Relaxed point defects in Mg3Si2Al6C8 (P21/c)

Each is one defect in a periodic cell, named by the atoms that it adds and removes. Nearby atoms may have rearranged, and its site needn't be the most stable one. Unless it was free, the lattice is the bulk crystal's, which may come from another functional.

One Mg vacancy (Al48C64Mg23Si16, charge -2), relaxed in r2SCAN:
151
Lattice="0.0022 6.6266 -5.7066 0.0022 -6.6266 -5.7066 -22.3022 0 -0.0303" pbc="T T T"
Mg -14.081 0.832 -10.006
Mg -8.231 0.828 -9.973
C -1.641 -0.959 -9.052
Si -16.227 -0.85 -9.079
C -18.123 -0.828 -9.102
C -12.479 -0.825 -9.056
Al -10.278 -0.829 -9.056
Al -20.264 -0.725 -9.115
Si -20.198 2.412 -9.079
C -6.706 2.401 -9.086
C -18.256 2.465 -9.09
Al -16.24 2.506 -9.106
Al -4.025 -0.83 -9.001
C -6.69 -0.745 -8.963
C -12.498 2.49 -9.05
Al -10.272 2.492 -9.044
Al -3.885 2.505 -8.997
C -1.655 2.627 -8.925
C -20.682 -2.539 -8.198
Al -18.397 -2.467 -8.157
C -15.633 0.753 -8.19
Al -12.026 -2.485 -8.109
C -9.787 -2.483 -8.103
Al -6.081 -2.495 -8.096
C -15.594 -2.401 -8.063
Al -18.185 0.817 -8.126
Al -12.024 0.833 -8.1
C -9.821 0.83 -8.097
Si -6.065 0.85 -8.088
C -4.17 0.841 -8.072
Al -2.027 0.805 -8.146
C -4.062 -2.496 -8.047
Si -2.152 -2.49 -8.047
C -20.691 0.91 -8.004
Mg -14.074 -0.834 -7.187
Mg -8.232 -0.794 -7.17
Mg -14.1 2.5 -7.172
Mg 0.003 2.51 -7.195
Mg -0.011 -4.166 -7.135
Mg -14.067 -4.118 -7.125
Mg -8.22 -4.132 -7.115
Mg -0.001 -0.79 -7.116
Mg -8.229 2.465 -7.133
C -1.689 -5.892 -6.174
Si -20.196 -5.771 -6.218
C -18.257 -5.783 -6.238
Al -16.235 -5.798 -6.17
C -12.499 -5.793 -6.201
Al -10.265 -5.796 -6.196
Al -3.876 -5.814 -6.169
C -6.711 -5.728 -6.228
Al -20.187 -2.468 -6.232
C -18.108 -2.46 -6.249
Si -16.219 -2.471 -6.219
C -12.476 -2.48 -6.202
Al -10.278 -2.475 -6.199
C -1.526 -2.442 -6.219
Al -16.205 0.78 -6.24
C -12.515 0.831 -6.196
Al -10.274 0.83 -6.19
Al -3.869 0.804 -6.182
Si -20.138 0.891 -6.187
C -18.231 0.851 -6.208
C -6.704 0.898 -6.243
Al -20.161 4.07 -6.211
C -18.105 4.148 -6.243
C -12.492 4.143 -6.199
Al -10.272 4.145 -6.2
Al -4.29 4.136 -6.151
Si -16.216 4.207 -6.237
C -1.517 4.229 -6.225
C -6.62 -2.575 -6.115
Al -4.244 -2.526 -6.142
C -1.625 0.737 -6.121
C -6.606 4.061 -6.108
C -20.616 5.834 -5.378
Al -18.351 -4.117 -5.296
C -15.582 -4.053 -5.331
Al -18.309 -0.819 -5.277
Al -6.093 -0.788 -5.262
C -20.682 -0.729 -5.322
Al -17.96 2.502 -5.278
C -15.691 2.571 -5.326
Al -18.413 5.8 -5.3
Al -12.03 5.803 -5.256
C -9.788 5.8 -5.252
C -20.622 -4.169 -5.242
Si -6.071 -4.202 -5.209
C -4.173 -4.18 -5.193
Al -2.048 -4.166 -5.19
Al -12.019 -4.139 -5.247
C -9.811 -4.135 -5.246
C -15.62 -0.903 -5.208
C -4.044 -0.855 -5.214
Si -2.137 -0.902 -5.209
Al -12.038 -0.824 -5.25
C -9.783 -0.824 -5.247
C -20.783 2.408 -5.198
Si -6.078 2.423 -5.229
Al -12.034 2.486 -5.248
C -9.808 2.489 -5.248
C -4.173 2.455 -5.226
Al -2.12 2.54 -5.236
C -15.594 5.735 -5.213
C -4.044 5.78 -5.207
Si -2.107 5.776 -5.211
Al -6.068 5.855 -5.191
Mg -14.084 -2.497 -4.324
Mg -8.216 -2.511 -4.309
Mg -14.093 0.814 -4.292
Mg -8.228 0.83 -4.276
Mg -0.014 0.81 -4.308
Mg -8.206 4.14 -4.295
Mg -14.077 4.163 -4.317
Mg 0.002 4.162 -4.253
Mg -22.293 -2.54 -4.24
Si -16.221 -0.878 -3.366
C -1.523 -0.902 -3.388
C -18.127 -0.845 -3.369
Si -20.166 2.444 -3.374
C -6.686 2.414 -3.385
C -18.259 2.478 -3.378
Al -20.181 -0.782 -3.349
C -12.493 -0.823 -3.345
Al -10.271 -0.83 -3.344
Al -4.33 -0.817 -3.311
C -6.612 -0.75 -3.27
Al -16.202 2.545 -3.334
C -12.517 2.487 -3.344
Al -10.262 2.49 -3.343
Al -3.982 2.486 -3.316
C -1.624 2.55 -3.264
C -20.676 -2.579 -2.477
C -15.697 0.754 -2.467
Al -18.377 -2.508 -2.438
Al -12.041 -2.48 -2.396
C -9.779 -2.481 -2.394
Al -6.098 -2.545 -2.382
C -15.606 -2.414 -2.367
Al -18.017 0.824 -2.426
Al -12.023 0.834 -2.398
C -9.805 0.831 -2.397
C -4.203 0.841 -2.365
Al -2.15 0.769 -2.417
C -20.789 0.909 -2.36
Si -6.089 0.88 -2.353
C -4.064 -2.451 -2.347
Si -2.157 -2.4 -2.345
Mg -14.088 -0.81 -1.456
Mg -8.21 -0.809 -1.43
Mg -0.001 -0.763 -1.31

One Al vacancy (Al47C64Mg24Si16, charge -3), loosely relaxed in r2SCAN:
151
Lattice="0.0022 6.6266 -5.7066 0.0022 -6.6266 -5.7066 -22.3022 0 -0.0303" pbc="T T T"
Mg -22.283 0.824 -10.059
Mg -14.132 0.81 -10.003
Mg -8.233 0.825 -9.972
Si -16.253 -0.869 -9.123
C -1.564 -0.898 -9.076
C -18.146 -0.841 -9.133
C -6.694 2.405 -9.085
Si -20.186 2.471 -9.134
C -18.288 2.5 -9.076
C -12.495 2.484 -9.051
C -12.472 -0.827 -9.047
Al -10.278 -0.833 -9.049
Al -4.123 -0.815 -9.004
Al -20.18 -0.721 -9.032
C -6.632 -0.745 -8.964
Al -10.273 2.49 -9.049
Al -3.88 2.495 -9.004
Al -16.258 2.583 -9.034
C -1.644 2.576 -8.979
C -20.679 -2.568 -8.188
Al -18.399 -2.498 -8.174
C -15.72 0.767 -8.179
Al -12.055 -2.481 -8.089
C -9.772 -2.481 -8.095
Al -6.069 -2.524 -8.112
C -4.034 -2.483 -8.063
C -15.626 -2.415 -8.091
Si -2.109 -2.45 -8.081
Al -18.042 0.825 -8.149
Al -12.026 0.829 -8.103
C -9.8 0.831 -8.101
C -4.166 0.848 -8.052
Al -2.06 0.82 -8.066
Si -6.059 0.864 -8.07
C -20.799 0.934 -8.05
Mg -14.165 -4.152 -7.177
Mg -22.29 -4.121 -7.2
Mg -14.146 -0.796 -7.178
Mg -8.219 -0.807 -7.158
Mg -8.225 -4.141 -7.129
Mg -22.294 -0.831 -7.143
Mg -14.079 2.521 -7.149
Mg -8.228 2.474 -7.127
Mg -21.982 2.694 -7.096
C -18.135 -2.477 -6.256
Si -16.246 -2.455 -6.261
Al -16.267 -5.9 -6.181
C -18.286 -5.81 -6.224
C -12.501 -5.795 -6.201
Al -10.271 -5.796 -6.193
Si -20.187 -5.729 -6.199
C -6.696 -5.73 -6.23
Al -20.164 -2.509 -6.209
C -12.501 -2.48 -6.189
Al -10.276 -2.477 -6.195
Al -4.282 -2.509 -6.161
C -1.535 -2.415 -6.24
Si -20.187 0.805 -6.222
C -12.487 0.831 -6.202
Al -10.273 0.829 -6.194
C -18.286 0.868 -6.228
Al -16.266 0.911 -6.177
C -6.695 0.9 -6.232
C -17.986 4.146 -6.228
Si -16.188 4.148 -6.2
C -12.439 4.149 -6.204
Al -10.281 4.151 -6.202
C -1.445 4.217 -6.235
C -1.653 -5.872 -6.093
Al -3.874 -5.818 -6.149
C -6.602 -2.572 -6.12
C -1.651 0.726 -6.091
Al -3.873 0.813 -6.15
C -6.585 4.055 -6.106
Al -4.308 4.117 -6.145
C -20.761 -0.774 -5.378
Al -18.652 2.616 -5.35
Al -18.658 5.683 -5.361
C -20.798 -4.184 -5.258
Al -18.042 -4.144 -5.281
C -15.712 -4.065 -5.331
Al -12.046 -4.141 -5.252
Al -18.18 -0.812 -5.281
Al -12.05 -0.821 -5.254
C -15.468 2.566 -5.324
Si -6.074 -4.201 -5.212
C -4.182 -4.168 -5.202
C -9.804 -4.135 -5.248
Al -2.117 -4.088 -5.238
C -15.692 -0.89 -5.221
C -4.056 -0.859 -5.211
Si -2.148 -0.9 -5.216
C -9.769 -0.826 -5.249
Al -6.084 -0.783 -5.23
Si -6.063 2.418 -5.205
Al -12.034 2.489 -5.248
C -9.795 2.49 -5.245
C -4.158 2.458 -5.198
Al -2.06 2.542 -5.237
C -15.514 5.729 -5.199
Si -2.092 5.734 -5.224
Al -12.045 5.805 -5.249
C -9.769 5.803 -5.245
C -4.023 5.764 -5.211
Al -6.07 5.852 -5.21
C -20.734 6.01 -5.236
C -20.747 2.288 -5.143
Mg -21.955 4.177 -4.499
Mg -22.298 0.783 -4.353
Mg -22.259 -2.484 -4.309
Mg -14.109 -2.478 -4.304
Mg -8.224 -2.504 -4.297
Mg -8.237 0.84 -4.269
Mg -14.129 0.861 -4.312
Mg -14.084 4.138 -4.315
Mg -8.223 4.123 -4.304
Al -16.279 2.528 -3.466
C -18.143 -0.886 -3.353
C -1.559 -0.92 -3.395
Al -20.171 -0.786 -3.447
C -12.477 -0.817 -3.351
C -6.698 2.401 -3.379
C -18.289 2.457 -3.413
Si -16.245 -0.913 -3.33
Al -10.277 -0.826 -3.349
C -6.615 -0.752 -3.256
Al -4.213 -0.825 -3.297
Si -20.192 2.376 -3.33
C -12.487 2.492 -3.338
Al -10.278 2.495 -3.336
Al -3.855 2.475 -3.296
C -1.639 2.54 -3.246
C -20.734 -2.535 -2.632
C -15.717 0.747 -2.475
Al -12.04 -2.478 -2.404
C -9.77 -2.481 -2.4
Al -6.08 -2.534 -2.389
C -15.506 -2.411 -2.362
Si -2.099 -2.44 -2.351
Al -2.069 0.743 -2.36
Al -18.048 0.81 -2.434
Al -12.032 0.836 -2.396
C -9.8 0.83 -2.393
Si -6.064 0.87 -2.358
Al -18.659 -2.497 -2.287
C -4.029 -2.474 -2.335
C -4.171 0.836 -2.344
C -20.793 0.868 -2.335
Mg -14.094 -0.831 -1.453
Mg -21.979 -0.998 -1.378
Mg -8.22 -0.799 -1.446

One Al vacancy (Al47C64Mg24Si16, charge -2, atomic moments summing to 0.5 μB), loosely relaxed in r2SCAN:
151
Lattice="0.0022 6.6266 -5.7066 0.0022 -6.6266 -5.7066 -22.3022 0 -0.0303" pbc="T T T"
Mg -14.107 0.805 -10
Mg -8.233 0.825 -9.971
Mg -0.01 0.827 -10.032
Si -16.244 -0.877 -9.123
C -1.567 -0.897 -9.079
C -18.143 -0.847 -9.137
Al -10.273 -0.832 -9.05
Si -20.162 2.425 -9.106
C -6.693 2.405 -9.087
C -18.274 2.487 -9.071
C -12.5 2.485 -9.051
Al -10.269 2.49 -9.051
C -12.477 -0.827 -9.05
Al -4.117 -0.816 -9.007
Al -20.176 -0.745 -9.027
C -6.642 -0.745 -8.966
Al -3.9 2.496 -9.006
Al -16.235 2.574 -9.029
C -1.636 2.576 -8.978
C -20.679 -2.566 -8.181
Al -18.379 -2.5 -8.166
C -15.721 0.758 -8.179
Al -12.046 -2.481 -8.09
C -9.777 -2.481 -8.096
Al -6.073 -2.52 -8.115
C -4.037 -2.48 -8.063
C -15.628 -2.419 -8.088
Si -2.117 -2.45 -8.082
Al -18.016 0.812 -8.145
Al -12.019 0.829 -8.104
C -9.803 0.831 -8.102
C -4.171 0.847 -8.056
Al -2.078 0.82 -8.068
Si -6.065 0.862 -8.073
C -20.802 0.904 -8.043
Mg -14.14 -4.151 -7.175
Mg -0.01 -4.107 -7.179
Mg -14.126 -0.8 -7.183
Mg -8.219 -0.808 -7.16
Mg -8.222 -4.141 -7.13
Mg -0.01 -0.831 -7.107
Mg -14.055 2.522 -7.142
Mg -8.228 2.475 -7.128
Mg -22.061 2.653 -7.115
Si -16.235 -2.462 -6.26
Al -16.249 -5.898 -6.179
C -18.28 -5.804 -6.224
C -12.505 -5.796 -6.202
Al -10.266 -5.795 -6.195
Al -3.892 -5.818 -6.152
Si -20.172 -5.717 -6.189
C -6.694 -5.729 -6.23
Al -20.158 -2.502 -6.194
C -18.132 -2.479 -6.25
C -12.508 -2.479 -6.189
Al -10.273 -2.477 -6.195
Al -4.295 -2.507 -6.163
C -1.533 -2.416 -6.241
Si -20.182 0.783 -6.202
C -12.492 0.832 -6.202
Al -10.268 0.829 -6.194
Al -3.892 0.813 -6.152
C -18.284 0.859 -6.226
Al -16.25 0.913 -6.178
C -6.695 0.901 -6.234
C -17.987 4.143 -6.228
Si -16.175 4.147 -6.196
C -12.441 4.148 -6.205
Al -10.278 4.151 -6.204
C -1.446 4.218 -6.238
C -1.645 -5.874 -6.102
C -6.6 -2.571 -6.121
C -1.651 0.73 -6.096
C -6.588 4.057 -6.108
Al -4.326 4.119 -6.149
Al -18.649 2.603 -5.352
Al -18.646 5.695 -5.363
Al -18.014 -4.142 -5.277
C -15.713 -4.067 -5.326
Al -12.04 -4.142 -5.253
C -20.785 -0.785 -5.348
Al -18.116 -0.816 -5.276
Al -12.043 -0.82 -5.255
C -9.772 -0.826 -5.251
C -15.468 2.568 -5.325
Al -12.034 5.805 -5.251
C -20.731 6.011 -5.253
C -20.801 -4.175 -5.222
Si -6.077 -4.2 -5.214
C -4.182 -4.166 -5.205
C -9.805 -4.135 -5.25
Al -2.129 -4.088 -5.241
C -15.706 -0.89 -5.218
C -4.057 -0.858 -5.21
Si -2.156 -0.897 -5.217
Al -6.09 -0.781 -5.232
C -20.745 2.284 -5.154
Si -6.07 2.419 -5.207
Al -12.024 2.488 -5.247
C -9.797 2.491 -5.246
C -4.164 2.461 -5.202
Al -2.083 2.544 -5.24
C -15.519 5.725 -5.199
Si -2.104 5.736 -5.227
C -9.771 5.804 -5.247
C -4.026 5.764 -5.214
Al -6.075 5.852 -5.208
Mg -21.996 4.167 -4.503
Mg -22.29 -2.481 -4.317
Mg -14.09 -2.478 -4.305
Mg -8.224 -2.504 -4.299
Mg -8.236 0.839 -4.27
Mg -0.024 0.79 -4.327
Mg -14.106 0.862 -4.309
Mg -14.064 4.137 -4.316
Mg -8.222 4.126 -4.305
Al -16.266 2.531 -3.468
C -1.554 -0.918 -3.391
Al -20.156 -0.759 -3.429
C -12.483 -0.816 -3.352
Al -10.272 -0.826 -3.351
C -6.698 2.404 -3.38
C -18.286 2.459 -3.415
C -18.138 -0.877 -3.348
Si -16.232 -0.91 -3.321
Al -4.231 -0.824 -3.299
C -6.616 -0.75 -3.258
Si -20.185 2.396 -3.321
C -12.491 2.492 -3.339
Al -10.273 2.494 -3.337
Al -3.877 2.479 -3.299
C -1.638 2.545 -3.254
C -20.718 -2.543 -2.626
C -15.719 0.75 -2.474
Al -12.031 -2.477 -2.406
C -9.771 -2.48 -2.402
Al -6.087 -2.533 -2.392
C -15.513 -2.41 -2.358
Si -2.113 -2.439 -2.354
Al -18.019 0.819 -2.432
Al -12.025 0.836 -2.396
C -9.801 0.83 -2.395
Al -2.09 0.751 -2.367
Si -6.069 0.873 -2.359
Al -18.616 -2.497 -2.314
C -4.033 -2.473 -2.337
C -4.175 0.837 -2.348
C -20.799 0.893 -2.329
Mg -14.072 -0.831 -1.452
Mg -22.065 -0.941 -1.391
Mg -8.218 -0.799 -1.447

One Si vacancy (Al48C64Mg24Si15, charge -4), loosely relaxed in r2SCAN:
151
Lattice="0.0022 6.6266 -5.7066 0.0022 -6.6266 -5.7066 -22.3022 0 -0.0303" pbc="T T T"
Mg -22.245 0.792 -10.072
Mg -14.098 0.821 -9.995
Mg -8.221 0.834 -9.974
Al -20.172 -0.822 -9.219
Si -20.198 2.427 -9.176
C -1.572 -0.891 -9.104
C -12.456 -0.84 -9.066
Al -10.268 -0.837 -9.06
C -18.29 2.424 -9.076
C -6.688 2.415 -9.089
C -12.477 2.487 -9.057
Al -10.27 2.485 -9.053
C -18.138 -0.787 -9.045
Si -16.241 -0.788 -8.984
Al -4.219 -0.801 -9.014
C -6.61 -0.737 -8.969
Al -16.274 2.411 -9.001
Al -3.888 2.49 -9.018
C -1.649 2.567 -8.98
C -20.773 0.862 -8.323
C -15.458 0.743 -8.176
C -20.706 -2.498 -8.124
Al -18.322 -2.467 -8.109
Al -12.035 -2.489 -8.11
C -9.762 -2.487 -8.105
Al -6.073 -2.521 -8.083
C -4.05 -2.454 -8.068
C -15.648 -2.406 -8.057
Si -2.123 -2.397 -8.065
Al -12.029 0.821 -8.111
C -9.794 0.823 -8.105
Al -2.043 0.792 -8.078
Si -6.062 0.883 -8.07
C -4.159 0.854 -8.057
Al -18.682 0.817 -7.96
Mg -22.274 -4.08 -7.177
Mg -14.154 -4.096 -7.186
Mg -14.097 -0.821 -7.155
Mg -14.094 2.458 -7.164
Mg -8.223 -4.146 -7.134
Mg -8.21 -0.806 -7.146
Mg -21.917 -0.683 -7.072
Mg -21.908 2.313 -7.065
Mg -8.224 2.487 -7.129
Al -16.22 -5.807 -6.265
Si -20.167 -5.788 -6.225
C -18.264 -5.804 -6.229
C -12.518 -5.801 -6.19
Al -10.262 -5.801 -6.195
Al -3.898 -5.799 -6.179
C -6.691 -5.719 -6.246
Al -20.178 -2.565 -6.163
C -12.471 -2.487 -6.209
Al -10.273 -2.48 -6.203
Al -4.175 -2.49 -6.16
C -18.141 -2.439 -6.189
Si -16.257 -2.394 -6.188
C -1.581 -2.412 -6.235
C -18.086 0.828 -6.206
Al -16.215 0.822 -6.224
C -12.456 0.823 -6.201
Al -10.283 0.824 -6.194
Al -3.908 0.831 -6.159
C -6.676 0.906 -6.231
C -18.142 4.085 -6.193
Si -16.247 4.051 -6.202
C -12.459 4.146 -6.207
Al -10.275 4.144 -6.202
Al -4.174 4.131 -6.158
Al -20.185 4.206 -6.18
C -1.597 4.232 -6.22
C -1.659 -5.874 -6.117
C -6.62 -2.557 -6.11
C -1.56 0.752 -6.106
C -6.624 4.061 -6.118
C -20.822 5.897 -5.407
C -20.8 -4.239 -5.29
Al -18.023 -4.134 -5.274
C -15.707 -4.07 -5.321
Al -12.036 -4.141 -5.259
C -9.8 -4.141 -5.253
Al -18.687 -0.697 -5.332
Al -18.684 2.346 -5.328
C -15.46 2.567 -5.321
Al -18.01 5.781 -5.265
Al -12.038 5.796 -5.261
C -9.763 5.799 -5.255
Si -6.071 -4.181 -5.225
C -4.182 -4.159 -5.214
Al -2.107 -4.095 -5.235
C -20.779 -0.975 -5.172
C -15.513 -0.921 -5.195
Si -2.083 -0.868 -5.232
Al -12.057 -0.833 -5.245
C -9.768 -0.832 -5.248
Al -6.058 -0.786 -5.209
C -4.02 -0.83 -5.218
Si -6.062 2.449 -5.219
Al -12.048 2.485 -5.247
C -9.795 2.486 -5.247
C -4.159 2.472 -5.205
Al -2.048 2.522 -5.232
C -15.728 5.726 -5.212
Al -6.083 5.841 -5.245
C -4.064 5.799 -5.218
Si -2.156 5.76 -5.213
C -20.783 2.633 -5.08
Mg -21.944 0.796 -4.541
Mg -22.237 -2.472 -4.268
Mg -14.14 -2.515 -4.3
Mg -8.216 -2.488 -4.296
Mg -14.144 0.83 -4.315
Mg -8.23 0.828 -4.278
Mg -14.125 4.14 -4.319
Mg -8.218 4.109 -4.306
Mg -22.269 4.153 -4.271
Al -16.292 2.524 -3.468
C -18.154 -0.863 -3.397
Si -16.268 -0.885 -3.412
C -1.611 -0.918 -3.361
C -6.693 2.415 -3.386
C -18.299 2.49 -3.382
Al -20.2 -0.868 -3.302
C -12.472 -0.83 -3.339
Al -10.28 -0.831 -3.346
Al -4.045 -0.817 -3.304
C -6.661 -0.741 -3.264
Si -20.207 2.53 -3.306
C -12.486 2.482 -3.338
Al -10.277 2.482 -3.342
Al -3.872 2.512 -3.304
C -1.647 2.606 -3.244
C -15.688 0.749 -2.507
Al -18.133 0.815 -2.451
C -20.704 -2.626 -2.428
Al -18.352 -2.531 -2.415
C -15.647 -2.451 -2.355
Al -12.035 -2.486 -2.402
C -9.772 -2.488 -2.399
Al -6.067 -2.503 -2.39
C -4.05 -2.48 -2.359
Al -12.047 0.827 -2.386
C -9.806 0.826 -2.393
Al -2.056 0.816 -2.401
C -20.769 0.907 -2.352
Si -6.064 0.863 -2.385
C -4.17 0.854 -2.372
Si -2.119 -2.476 -2.345
Mg -14.139 -0.863 -1.492
Mg -8.22 -0.807 -1.457
Mg -0.011 -0.83 -1.384

One Si vacancy (Al48C64Mg24Si15, charge -3, atomic moments summing to 0.6 μB), loosely relaxed in r2SCAN:
151
Lattice="0.0022 6.6266 -5.7066 0.0022 -6.6266 -5.7066 -22.3022 0 -0.0303" pbc="T T T"
Mg -22.271 0.791 -10.072
Mg -14.081 0.818 -9.984
Mg -8.223 0.833 -9.975
Al -20.172 -0.833 -9.209
Si -20.183 2.446 -9.16
C -1.56 -0.893 -9.102
C -12.461 -0.839 -9.064
Al -10.266 -0.837 -9.059
C -18.283 2.429 -9.071
C -6.686 2.415 -9.09
C -12.482 2.485 -9.055
Al -10.267 2.485 -9.052
C -18.138 -0.789 -9.043
Si -16.236 -0.789 -8.982
Al -4.243 -0.804 -9.015
C -6.605 -0.737 -8.97
Al -16.26 2.412 -8.991
Al -3.901 2.492 -9.019
C -1.64 2.563 -8.978
C -20.772 0.862 -8.31
C -15.466 0.741 -8.166
C -20.714 -2.513 -8.131
Al -18.29 -2.473 -8.115
Al -12.03 -2.489 -8.109
C -9.763 -2.487 -8.104
Al -6.079 -2.525 -8.088
C -4.05 -2.455 -8.067
C -15.655 -2.407 -8.055
Si -2.129 -2.4 -8.067
Al -12.021 0.821 -8.108
C -9.793 0.823 -8.104
Al -2.067 0.787 -8.079
Si -6.066 0.885 -8.073
C -4.16 0.852 -8.061
Al -18.672 0.812 -7.971
Mg -22.297 -4.091 -7.187
Mg -14.135 -4.097 -7.182
Mg -14.082 -0.82 -7.155
Mg -14.078 2.457 -7.154
Mg -8.224 -4.148 -7.132
Mg -8.211 -0.807 -7.148
Mg -22.017 -0.728 -7.097
Mg -21.991 2.339 -7.095
Mg -8.224 2.489 -7.128
Al -16.203 -5.813 -6.254
Si -20.159 -5.781 -6.22
C -18.26 -5.801 -6.228
C -12.523 -5.801 -6.19
Al -10.26 -5.801 -6.193
Al -3.908 -5.801 -6.179
C -6.688 -5.72 -6.246
Al -20.16 -2.58 -6.173
C -12.476 -2.488 -6.207
Al -10.271 -2.481 -6.202
Al -4.217 -2.491 -6.161
C -18.134 -2.449 -6.191
Si -16.243 -2.397 -6.187
C -1.558 -2.409 -6.238
C -18.092 0.828 -6.203
Al -16.205 0.819 -6.21
C -12.458 0.823 -6.199
Al -10.279 0.824 -6.193
Al -3.948 0.828 -6.161
C -6.669 0.905 -6.232
C -18.143 4.09 -6.193
Si -16.241 4.054 -6.197
C -12.463 4.145 -6.206
Al -10.273 4.144 -6.202
Al -4.199 4.132 -6.159
Al -20.183 4.222 -6.184
C -1.581 4.228 -6.224
C -1.654 -5.873 -6.122
C -6.611 -2.559 -6.111
C -1.549 0.749 -6.109
C -6.618 4.061 -6.119
C -20.822 5.909 -5.398
C -20.808 -4.237 -5.267
Al -17.986 -4.139 -5.269
C -15.712 -4.071 -5.313
Al -12.031 -4.142 -5.257
C -9.8 -4.142 -5.252
Al -18.64 -0.723 -5.326
Al -18.682 2.359 -5.329
C -15.463 2.566 -5.321
Al -18.006 5.786 -5.262
Al -12.033 5.796 -5.26
C -9.765 5.798 -5.254
Si -6.073 -4.185 -5.224
C -4.18 -4.159 -5.216
Al -2.118 -4.093 -5.239
C -20.758 -0.976 -5.182
C -15.513 -0.922 -5.192
Si -2.096 -0.868 -5.237
Al -12.049 -0.834 -5.245
C -9.769 -0.832 -5.247
Al -6.067 -0.785 -5.206
C -4.024 -0.834 -5.221
Si -6.066 2.449 -5.217
Al -12.039 2.485 -5.246
C -9.794 2.487 -5.246
C -4.162 2.472 -5.207
Al -2.07 2.52 -5.238
C -15.729 5.723 -5.205
Al -6.087 5.843 -5.247
C -4.061 5.796 -5.217
Si -2.157 5.758 -5.214
C -20.781 2.641 -5.097
Mg -21.999 0.809 -4.537
Mg -22.271 -2.487 -4.28
Mg -14.122 -2.513 -4.301
Mg -8.218 -2.488 -4.295
Mg -14.121 0.829 -4.31
Mg -8.231 0.828 -4.273
Mg -22.29 4.148 -4.288
Mg -14.11 4.139 -4.321
Mg -8.221 4.109 -4.308
Al -16.278 2.527 -3.468
C -18.141 -0.855 -3.395
Si -16.249 -0.885 -3.409
C -1.604 -0.916 -3.367
C -6.692 2.413 -3.386
C -18.293 2.486 -3.386
Al -20.172 -0.822 -3.286
C -12.476 -0.83 -3.338
Al -10.277 -0.831 -3.345
Al -4.057 -0.818 -3.307
C -6.663 -0.742 -3.263
Si -20.197 2.518 -3.305
C -12.489 2.482 -3.337
Al -10.275 2.482 -3.34
Al -3.887 2.511 -3.305
C -1.646 2.603 -3.251
C -20.71 -2.592 -2.459
C -15.693 0.75 -2.502
Al -18.311 -2.523 -2.417
Al -12.029 -2.487 -2.402
C -9.774 -2.488 -2.398
Al -6.07 -2.503 -2.393
C -4.048 -2.479 -2.36
C -15.653 -2.447 -2.351
Al -18.079 0.822 -2.446
Al -12.041 0.827 -2.385
C -9.807 0.826 -2.391
Al -2.071 0.815 -2.404
C -20.776 0.918 -2.352
Si -6.066 0.861 -2.386
C -4.171 0.852 -2.373
Si -2.122 -2.475 -2.345
Mg -14.119 -0.866 -1.489
Mg -8.223 -0.808 -1.459
Mg -0.022 -0.812 -1.388
